Relaxed crystal structures

HgNi7Al16O32 (Cm), relaxed in r2SCAN+U:
{"group": "Cm", "cell": {"a": 11.521, "b": 11.429, "c": 10.003, "beta": 125.08}, "sites": [["Hg", "2a", 0, 0, 0], ["Ni", "2a", 0.1229, 0, 0.746], ["Ni", "2a", 0.4981, 0, 0.9982], ["Ni", "2a", 0.6241, 0, 0.7473], ["Ni", "4b", 0.0079, 0.2492, 0.4991], ["Ni", "4b", 0.1318, 0.2499, 0.2473], ["Al", "2a", 0.0619, 0, 0.3787], ["Al", "2a", 0.3135, 0, 0.373], ["Al", "2a", 0.5644, 0, 0.3789], ["Al", "2a", 0.8083, 0, 0.3704], ["Al", "4b", 0.0683, 0.2534, 0.8672], ["Al", "4b", 0.313, 0.3742, 0.1245], ["Al", "4b", 0.3139, 0.3727, 0.62], ["Al", "4b", 0.3149, 0.1242, 0.6211], ["Al", "4b", 0.3203, 0.2463, 0.8737], ["Al", "4b", 0.3209, 0.1257, 0.1261], ["O", "2a", 0.196, 0, 0.6102], ["O", "2a", 0.2263, 0, 0.1463], ["O", "2a", 0.4135, 0, 0.6018], ["O", "2a", 0.4396, 0, 0.1469], ["O", "2a", 0.6986, 0, 0.6134], ["O", "2a", 0.7057, 0, 0.136], ["O", "2a", 0.9131, 0, 0.6042], ["O", "2a", 0.9275, 0, 0.1514], ["O", "4b", 0.1919, 0.1108, 0.3867], ["O", "4b", 0.193, 0.3879, 0.3895], ["O", "4b", 0.1968, 0.2488, 0.1018], ["O", "4b", 0.204, 0.1375, 0.8889], ["O", "4b", 0.2047, 0.3615, 0.8886], ["O", "4b", 0.2158, 0.2471, 0.6404], ["O", "4b", 0.4228, 0.2504, 0.1109], ["O", "4b", 0.425, 0.3878, 0.3591], ["O", "4b", 0.4319, 0.1125, 0.3612], ["O", "4b", 0.4332, 0.2476, 0.6314], ["O", "4b", 0.433, 0.3498, 0.8477], ["O", "4b", 0.4378, 0.1347, 0.8547]]}

NiAl2O4 (Pnma), relaxed in r2SCAN+U:
{"group": "Pnma", "cell": {"a": 5.717, "b": 5.675, "c": 8.156}, "sites": [["Ni", "4c", 0.0096, 0.25, 0.3755], ["Al", "4a", 0, 0, 0], ["Al", "4c", 0.2612, 0.25, 0.7539], ["O", "4c", 0.2273, 0.25, 0.9886], ["O", "4c", 0.2835, 0.25, 0.5212], ["O", "8d", 0.0131, 0.0258, 0.7659]]}

MgNi7Al16O32 (Cm), relaxed in r2SCAN+U:
{"group": "Cm", "cell": {"a": 11.438, "b": 11.362, "c": 9.941, "beta": 124.97}, "sites": [["Mg", "2a", 0, 0, 0], ["Ni", "2a", 0.1222, 0, 0.7469], ["Ni", "2a", 0.4972, 0, 0.9998], ["Ni", "2a", 0.6207, 0, 0.7496], ["Ni", "4b", 0.0065, 0.2493, 0.4998], ["Ni", "4b", 0.131, 0.252, 0.2491], ["Al", "2a", 0.0601, 0, 0.3751], ["Al", "2a", 0.3074, 0, 0.3702], ["Al", "2a", 0.5612, 0, 0.3798], ["Al", "2a", 0.8073, 0, 0.3713], ["Al", "4b", 0.0668, 0.2498, 0.8707], ["Al", "4b", 0.3137, 0.1251, 0.6233], ["Al", "4b", 0.314, 0.3752, 0.1235], ["Al", "4b", 0.3142, 0.3749, 0.626], ["Al", "4b", 0.3148, 0.1247, 0.1253], ["Al", "4b", 0.3209, 0.2493, 0.8778], ["O", "2a", 0.1946, 0, 0.611], ["O", "2a", 0.2075, 0, 0.1372], ["O", "2a", 0.4114, 0, 0.6025], ["O", "2a", 0.4339, 0, 0.1463], ["O", "2a", 0.6953, 0, 0.615], ["O", "2a", 0.7063, 0, 0.1358], ["O", "2a", 0.9123, 0, 0.605], ["O", "2a", 0.9322, 0, 0.1406], ["O", "4b", 0.1905, 0.1123, 0.3883], ["O", "4b", 0.1913, 0.3884, 0.392], ["O", "4b", 0.1954, 0.2492, 0.1037], ["O", "4b", 0.2024, 0.3614, 0.8898], ["O", "4b", 0.2028, 0.1373, 0.8901], ["O", "4b", 0.2159, 0.2495, 0.645], ["O", "4b", 0.4218, 0.2496, 0.1129], ["O", "4b", 0.4247, 0.3884, 0.3575], ["O", "4b", 0.4261, 0.1122, 0.3597], ["O", "4b", 0.433, 0.2505, 0.6357], ["O", "4b", 0.4365, 0.3614, 0.8605], ["O", "4b", 0.4371, 0.1374, 0.858]]}

Ni7Al16SnO32 (Cm), relaxed in r2SCAN+U:
{"group": "Cm", "cell": {"a": 11.386, "b": 11.825, "c": 9.758, "beta": 124.73}, "sites": [["Ni", "2a", 0, 0, 0], ["Ni", "2a", 0.1325, 0, 0.7687], ["Ni", "2a", 0.513, 0, 0.987], ["Ni", "4b", 0.0006, 0.2516, 0.4981], ["Ni", "4b", 0.1347, 0.2529, 0.2701], ["Al", "2a", 0.0652, 0, 0.3837], ["Al", "2a", 0.3068, 0, 0.3723], ["Al", "2a", 0.5644, 0, 0.3801], ["Al", "2a", 0.8183, 0, 0.3884], ["Al", "4b", 0.0689, 0.2457, 0.8869], ["Al", "4b", 0.3098, 0.1272, 0.6285], ["Al", "4b", 0.3182, 0.3743, 0.6365], ["Al", "4b", 0.32, 0.1227, 0.1339], ["Al", "4b", 0.3225, 0.2451, 0.8889], ["Al", "4b", 0.3219, 0.372, 0.1421], ["Sn", "2a", 0.6207, 0, 0.7821], ["O", "2a", 0.1973, 0, 0.6221], ["O", "2a", 0.2102, 0, 0.1412], ["O", "2a", 0.4012, 0, 0.6009], ["O", "2a", 0.4352, 0, 0.1432], ["O", "2a", 0.6991, 0, 0.6293], ["O", "2a", 0.7196, 0, 0.1543], ["O", "2a", 0.9218, 0, 0.6274], ["O", "2a", 0.9333, 0, 0.1454], ["O", "4b", 0.1912, 0.109, 0.3905], ["O", "4b", 0.2002, 0.1399, 0.8982], ["O", "4b", 0.1997, 0.3938, 0.4029], ["O", "4b", 0.2026, 0.2473, 0.1269], ["O", "4b", 0.2092, 0.3458, 0.9079], ["O", "4b", 0.2114, 0.2505, 0.6455], ["O", "4b", 0.4264, 0.2473, 0.1287], ["O", "4b", 0.4339, 0.1061, 0.3707], ["O", "4b", 0.4337, 0.2501, 0.6436], ["O", "4b", 0.4358, 0.1447, 0.8676], ["O", "4b", 0.4361, 0.3572, 0.8727], ["O", "4b", 0.4373, 0.3922, 0.3763]]}

PbNi7Al16O32 (Cm), relaxed in r2SCAN+U:
{"group": "Cm", "cell": {"a": 11.576, "b": 11.472, "c": 10.042, "beta": 125.12}, "sites": [["Pb", "2a", 0, 0, 0], ["Ni", "2a", 0.1234, 0, 0.7468], ["Ni", "2a", 0.5003, 0, 0.9968], ["Ni", "2a", 0.6196, 0, 0.7429], ["Ni", "4b", 0.115, 0.252, 0.2474], ["Ni", "4b", 0.4915, 0.2498, 0.4992], ["Al", "2a", 0.0571, 0, 0.3723], ["Al", "2a", 0.3179, 0, 0.3785], ["Al", "2a", 0.5636, 0, 0.3721], ["Al", "2a", 0.8149, 0, 0.3804], ["Al", "4b", 0.0519, 0.2561, 0.871], ["Al", "4b", 0.2973, 0.2445, 0.8648], ["Al", "4b", 0.3028, 0.3742, 0.1268], ["Al", "4b", 0.3039, 0.1237, 0.6181], ["Al", "4b", 0.3054, 0.3712, 0.6188], ["Al", "4b", 0.3153, 0.1261, 0.1264], ["O", "2a", 0.1864, 0, 0.5994], ["O", "2a", 0.2346, 0, 0.1571], ["O", "2a", 0.4115, 0, 0.6073], ["O", "2a", 0.4347, 0, 0.1379], ["O", "2a", 0.693, 0, 0.6064], ["O", "2a", 0.7052, 0, 0.1484], ["O", "2a", 0.9147, 0, 0.1481], ["O", "2a", 0.9154, 0, 0.6152], ["O", "4b", 0.1837, 0.1385, 0.8885], ["O", "4b", 0.1838, 0.3628, 0.8874], ["O", "4b", 0.1871, 0.2494, 0.1098], ["O", "4b", 0.1919, 0.1104, 0.3828], ["O", "4b", 0.1966, 0.2458, 0.6287], ["O", "4b", 0.198, 0.3882, 0.3914], ["O", "4b", 0.4044, 0.2528, 0.1008], ["O", "4b", 0.4114, 0.3444, 0.8425], ["O", "4b", 0.415, 0.1326, 0.852], ["O", "4b", 0.423, 0.2451, 0.6375], ["O", "4b", 0.4277, 0.3874, 0.3618], ["O", "4b", 0.4376, 0.113, 0.3614]]}

SrNi7Al16O32 (C2), relaxed in r2SCAN+U:
{"group": "C2", "cell": {"a": 18.222, "b": 8.119, "c": 8.215, "beta": 116.49}, "sites": [["Sr", "2a", 0, 0, 0], ["Ni", "2b", 0, 0.4955, 0.5], ["Ni", "4c", 0.1264, 0.262, 0.3778], ["Ni", "4c", 0.1257, 0.7489, 0.8717], ["Ni", "4c", 0.2456, 0.0052, 0.7448], ["Al", "4c", 0.0643, 0.6225, 0.1958], ["Al", "4c", 0.0648, 0.1369, 0.6858], ["Al", "4c", 0.0655, 0.3872, 0.9377], ["Al", "4c", 0.0648, 0.8729, 0.4467], ["Al", "4c", 0.187, 0.1349, 0.0621], ["Al", "4c", 0.1875, 0.8724, 0.315], ["Al", "4c", 0.1907, 0.6245, 0.5658], ["Al", "4c", 0.1921, 0.3824, 0.8206], ["O", "4c", 0.0536, 0.3908, 0.1627], ["O", "4c", 0.0545, 0.6202, 0.9464], ["O", "4c", 0.0551, 0.8957, 0.6676], ["O", "4c", 0.056, 0.118, 0.4455], ["O", "4c", 0.0718, 0.6347, 0.4408], ["O", "4c", 0.0748, 0.3764, 0.7134], ["O", "4c", 0.0756, 0.1618, 0.9201], ["O", "4c", 0.0764, 0.8468, 0.2361], ["O", "4c", 0.1821, 0.6317, 0.3251], ["O", "4c", 0.1834, 0.3741, 0.0452], ["O", "4c", 0.1841, 0.1515, 0.8248], ["O", "4c", 0.1844, 0.8561, 0.5465], ["O", "4c", 0.1888, 0.895, 0.0788], ["O", "4c", 0.1898, 0.1118, 0.3013], ["O", "4c", 0.1988, 0.3899, 0.5943], ["O", "4c", 0.1992, 0.6153, 0.8061]]}

BeNi7Al16O32 (Cm), relaxed in r2SCAN+U:
{"group": "Cm", "cell": {"a": 11.393, "b": 11.3, "c": 9.867, "beta": 124.98}, "sites": [["Be", "2a", 0, 0, 0], ["Ni", "2a", 0.1185, 0, 0.7507], ["Ni", "2a", 0.4984, 0, 0.0044], ["Ni", "2a", 0.6184, 0, 0.7495], ["Ni", "4b", 0.0039, 0.2494, 0.5009], ["Ni", "4b", 0.1273, 0.2482, 0.2485], ["Al", "2a", 0.0591, 0, 0.3758], ["Al", "2a", 0.301, 0, 0.3703], ["Al", "2a", 0.5562, 0, 0.3763], ["Al", "2a", 0.8043, 0, 0.3688], ["Al", "4b", 0.0652, 0.2472, 0.8747], ["Al", "4b", 0.307, 0.1251, 0.1237], ["Al", "4b", 0.312, 0.1255, 0.6283], ["Al", "4b", 0.3122, 0.3773, 0.6279], ["Al", "4b", 0.3146, 0.3762, 0.1214], ["Al", "4b", 0.32, 0.2532, 0.882], ["O", "2a", 0.1866, 0, 0.1281], ["O", "2a", 0.193, 0, 0.6164], ["O", "2a", 0.4091, 0, 0.6063], ["O", "2a", 0.4235, 0, 0.1422], ["O", "2a", 0.6903, 0, 0.6116], ["O", "2a", 0.7076, 0, 0.133], ["O", "2a", 0.9088, 0, 0.6026], ["O", "2a", 0.9371, 0, 0.1298], ["O", "4b", 0.1872, 0.3882, 0.3878], ["O", "4b", 0.189, 0.1128, 0.3942], ["O", "4b", 0.1939, 0.2525, 0.106], ["O", "4b", 0.1985, 0.3614, 0.8891], ["O", "4b", 0.1999, 0.1382, 0.8911], ["O", "4b", 0.2152, 0.2528, 0.649], ["O", "4b", 0.4186, 0.1117, 0.358], ["O", "4b", 0.4191, 0.2487, 0.115], ["O", "4b", 0.4245, 0.3891, 0.3561], ["O", "4b", 0.4313, 0.2532, 0.64], ["O", "4b", 0.4355, 0.1407, 0.8632], ["O", "4b", 0.4396, 0.3737, 0.8735]]}

CaNi7Al16O32 (Cm), relaxed in r2SCAN+U:
{"group": "Cm", "cell": {"a": 11.501, "b": 11.427, "c": 10.007, "beta": 125.07}, "sites": [["Ca", "2a", 0, 0, 0], ["Ni", "2a", 0.1251, 0, 0.7482], ["Ni", "2a", 0.4991, 0, 0.9971], ["Ni", "2a", 0.6176, 0, 0.7432], ["Ni", "4b", 0.1139, 0.254, 0.2483], ["Ni", "4b", 0.4899, 0.25, 0.4988], ["Al", "2a", 0.056, 0, 0.3691], ["Al", "2a", 0.3139, 0, 0.3755], ["Al", "2a", 0.5625, 0, 0.3731], ["Al", "2a", 0.8151, 0, 0.3809], ["Al", "4b", 0.0512, 0.2542, 0.8732], ["Al", "4b", 0.298, 0.2471, 0.8667], ["Al", "4b", 0.3028, 0.1243, 0.6187], ["Al", "4b", 0.3037, 0.3752, 0.1255], ["Al", "4b", 0.3068, 0.3726, 0.623], ["Al", "4b", 0.3114, 0.1256, 0.1254], ["O", "2a", 0.1848, 0, 0.5986], ["O", "2a", 0.2231, 0, 0.1505], ["O", "2a", 0.4096, 0, 0.6068], ["O", "2a", 0.4321, 0, 0.138], ["O", "2a", 0.6917, 0, 0.6075], ["O", "2a", 0.7055, 0, 0.1479], ["O", "2a", 0.9165, 0, 0.6167], ["O", "2a", 0.9177, 0, 0.1424], ["O", "4b", 0.1833, 0.1384, 0.8895], ["O", "4b", 0.1827, 0.3629, 0.8879], ["O", "4b", 0.1858, 0.2495, 0.1102], ["O", "4b", 0.1902, 0.1112, 0.3822], ["O", "4b", 0.1966, 0.2475, 0.631], ["O", "4b", 0.1985, 0.3888, 0.3937], ["O", "4b", 0.4044, 0.2529, 0.1017], ["O", "4b", 0.4144, 0.134, 0.8533], ["O", "4b", 0.4144, 0.3507, 0.8493], ["O", "4b", 0.4233, 0.2462, 0.64], ["O", "4b", 0.4275, 0.3875, 0.3601], ["O", "4b", 0.434, 0.1126, 0.3599]]}

ZnNi7Al16O32 (Cm), relaxed in r2SCAN+U:
{"group": "Cm", "cell": {"a": 11.444, "b": 11.361, "c": 9.935, "beta": 124.98}, "sites": [["Zn", "2a", 0, 0, 0], ["Ni", "2a", 0.1213, 0, 0.7482], ["Ni", "2a", 0.4977, 0, 0.0006], ["Ni", "2a", 0.6212, 0, 0.7493], ["Ni", "4b", 0.0062, 0.249, 0.5], ["Ni", "4b", 0.1301, 0.2501, 0.2487], ["Al", "2a", 0.0604, 0, 0.3765], ["Al", "2a", 0.3077, 0, 0.3718], ["Al", "2a", 0.5608, 0, 0.3788], ["Al", "2a", 0.8067, 0, 0.3704], ["Al", "4b", 0.0669, 0.25, 0.8712], ["Al", "4b", 0.3135, 0.375, 0.6249], ["Al", "4b", 0.3145, 0.1251, 0.1255], ["Al", "4b", 0.3136, 0.125, 0.6245], ["Al", "4b", 0.3139, 0.3752, 0.1232], ["Al", "4b", 0.3204, 0.2495, 0.8782], ["O", "2a", 0.1944, 0, 0.6126], ["O", "2a", 0.2079, 0, 0.1385], ["O", "2a", 0.4115, 0, 0.6039], ["O", "2a", 0.4327, 0, 0.1458], ["O", "2a", 0.6949, 0, 0.6137], ["O", "2a", 0.7065, 0, 0.1351], ["O", "2a", 0.9115, 0, 0.6042], ["O", "2a", 0.9324, 0, 0.1411], ["O", "4b", 0.1906, 0.112, 0.39], ["O", "4b", 0.1907, 0.3881, 0.3903], ["O", "4b", 0.1954, 0.25, 0.104], ["O", "4b", 0.2024, 0.1375, 0.8905], ["O", "4b", 0.202, 0.3614, 0.8896], ["O", "4b", 0.2157, 0.2498, 0.6452], ["O", "4b", 0.4213, 0.2496, 0.1132], ["O", "4b", 0.4247, 0.3885, 0.3574], ["O", "4b", 0.4258, 0.1122, 0.3601], ["O", "4b", 0.4327, 0.2505, 0.6361], ["O", "4b", 0.436, 0.3611, 0.8602], ["O", "4b", 0.4369, 0.1377, 0.8588]]}
